Relaxed structures: InP/Hg0.125Zn0.1875Mg0.6875Se on InP(110)

Each layer is strained to the substrate's lattice, and an alloy is one quasirandom cell.

Bulk Hg0.125Zn0.1875Mg0.6875Se, strained in its (110) plane (2 Hg, 11 Mg, 16 Se and 3 Zn atoms), relaxed in r2SCAN+rVV10:
32
Lattice="8.3226 0 0 0 11.77 0 0 0 8.3776" pbc="T T T"
Se 6.225 10.395 0.962
Mg 0.012 0.04 1.087
Mg 4.118 0.04 1.086
Se 2.092 4.339 1.11
Se 6.235 4.357 1.113
Mg 0.012 5.814 1.089
Mg 4.156 5.858 1.05
Se 2.073 10.279 1.108
Se 0.005 1.575 3.15
Se 4.167 1.558 3.147
Zn 2.094 2.923 3.128
Zn 6.242 2.929 3.129
Se 0.13 7.421 3.078
Se 4.021 7.364 3.119
Hg 6.22 8.846 3.118
Zn 2.095 8.892 3.141
Mg 0.018 0.036 5.219
Mg 4.146 0.035 5.222
Se 2.16 4.285 5.171
Se 6.185 4.31 5.166
Hg 0.024 5.864 5.218
Mg 4.159 5.869 5.186
Se 2.083 10.269 5.183
Se 6.244 10.368 5.298
Se 0.006 1.464 7.338
Se 4.139 1.46 7.342
Mg 2.07 2.941 7.343
Mg 6.234 2.922 7.339
Se 4.167 7.31 7.312
Mg 2.097 8.83 7.34
Mg 6.239 8.823 7.328
Se 0.006 7.362 7.425

A superlattice of the two layers (4 Hg, 32 In, 22 Mg, 32 P, 32 Se and 6 Zn atoms), relaxed in r2SCAN:
128
Lattice="8.3226 0 0 0 11.77 0 0 0 33.4006" pbc="T T T"
P 2.077 4.413 0.994
P 6.242 4.404 0.979
P 2.083 10.282 0.98
P 6.237 10.285 1.011
In 4.162 5.828 1.147
In 8.318 5.829 1.168
In -0.001 11.702 1.152
In 4.159 11.707 1.166
P 4.158 1.526 3.138
P 8.321 1.52 3.128
In 2.077 2.997 3.105
In 6.24 2.997 3.099
P 4.159 7.405 3.131
P 8.319 7.407 3.148
In 2.077 8.878 3.1
In 6.239 8.879 3.119
In 4.157 0.042 5.214
In 8.32 0.041 5.209
P 6.239 4.449 5.201
P 2.077 4.45 5.204
In 4.158 5.923 5.209
In 8.319 5.923 5.221
P 2.078 10.335 5.199
P 6.238 10.34 5.208
P 4.157 1.512 7.292
P 8.319 1.512 7.289
In 2.077 2.982 7.286
In 6.238 2.982 7.287
P 4.157 7.394 7.289
P 8.319 7.396 7.297
In 2.077 8.868 7.287
In 6.238 8.866 7.285
In 4.156 0.041 9.372
In 8.32 0.041 9.371
P 2.077 4.451 9.369
P 6.238 4.45 9.374
In 4.157 5.923 9.372
In 8.319 5.922 9.375
P 2.077 10.338 9.373
P 6.238 10.343 9.36
In 6.238 8.868 11.433
P 4.156 1.507 11.456
P 8.32 1.508 11.456
In 2.077 2.983 11.451
In 6.238 2.982 11.459
P 4.158 7.395 11.452
P 8.318 7.396 11.452
In 2.077 8.868 11.457
In 4.158 0.046 13.546
In 8.319 0.047 13.549
P 2.077 4.477 13.522
P 6.239 4.465 13.541
In 4.16 5.944 13.55
In 8.317 5.945 13.548
P 2.077 10.339 13.548
P 6.239 10.342 13.509
In 2.077 2.891 15.497
In 6.24 2.884 15.529
In 2.077 8.76 15.541
In 6.242 8.763 15.49
P 4.152 1.471 15.644
P 0.004 1.468 15.651
P 4.162 7.337 15.675
P 8.317 7.332 15.674
Se 6.24 10.377 17.621
Mg 4.13 0.048 17.69
Mg 0.028 0.053 17.707
Mg 0.013 5.843 17.689
Mg 4.147 5.863 17.697
Se 2.084 4.326 17.772
Se 6.238 4.356 17.798
Se 2.081 10.266 17.787
Se 0.132 7.384 19.726
Se 0.005 1.545 19.802
Se 4.17 1.521 19.788
Zn 2.097 2.889 19.784
Zn 6.242 2.898 19.797
Se 4.023 7.326 19.796
Zn 2.098 8.845 19.805
Hg 6.221 8.807 19.776
Se 2.164 4.254 21.824
Se 6.176 4.286 21.826
Se 2.084 10.243 21.829
Mg 0.026 0.007 21.855
Mg 4.142 0.006 21.855
Hg 0.023 5.829 21.869
Mg 4.152 5.846 21.862
Se 6.244 10.346 21.945
Se 0.013 1.434 23.973
Se 4.151 1.426 23.974
Mg 2.083 2.896 23.984
Mg 6.241 2.89 23.985
Se 4.164 7.285 23.974
Mg 2.099 8.801 23.972
Mg 6.233 8.791 23.969
Se 0.006 7.344 24.065
Se 6.241 10.363 25.978
Mg 0.028 0.009 26.092
Mg 4.139 0.008 26.087
Se 2.09 4.314 26.112
Se 6.24 4.341 26.117
Mg 0.017 5.799 26.1
Mg 4.151 5.826 26.08
Se 2.088 10.252 26.107
Se 0.009 1.547 28.149
Se 4.172 1.527 28.145
Zn 2.099 2.898 28.129
Zn 6.246 2.904 28.125
Se 4.028 7.328 28.146
Se 0.133 7.387 28.094
Hg 6.225 8.819 28.141
Zn 2.102 8.852 28.134
Mg 0.027 0.003 30.203
Mg 4.142 0.005 30.212
Se 2.168 4.232 30.182
Se 6.177 4.276 30.159
Hg 0.027 5.804 30.222
Mg 4.152 5.829 30.206
Se 2.087 10.249 30.153
Se 6.244 10.351 30.316
Se 0.005 1.438 32.331
Se 4.156 1.433 32.345
Se 4.16 7.31 32.301
Mg 2.1 8.849 32.322
Mg 2.08 2.933 32.383
Mg 6.241 2.933 32.352
Se 0.003 7.375 32.387
Mg 6.223 8.839 32.374
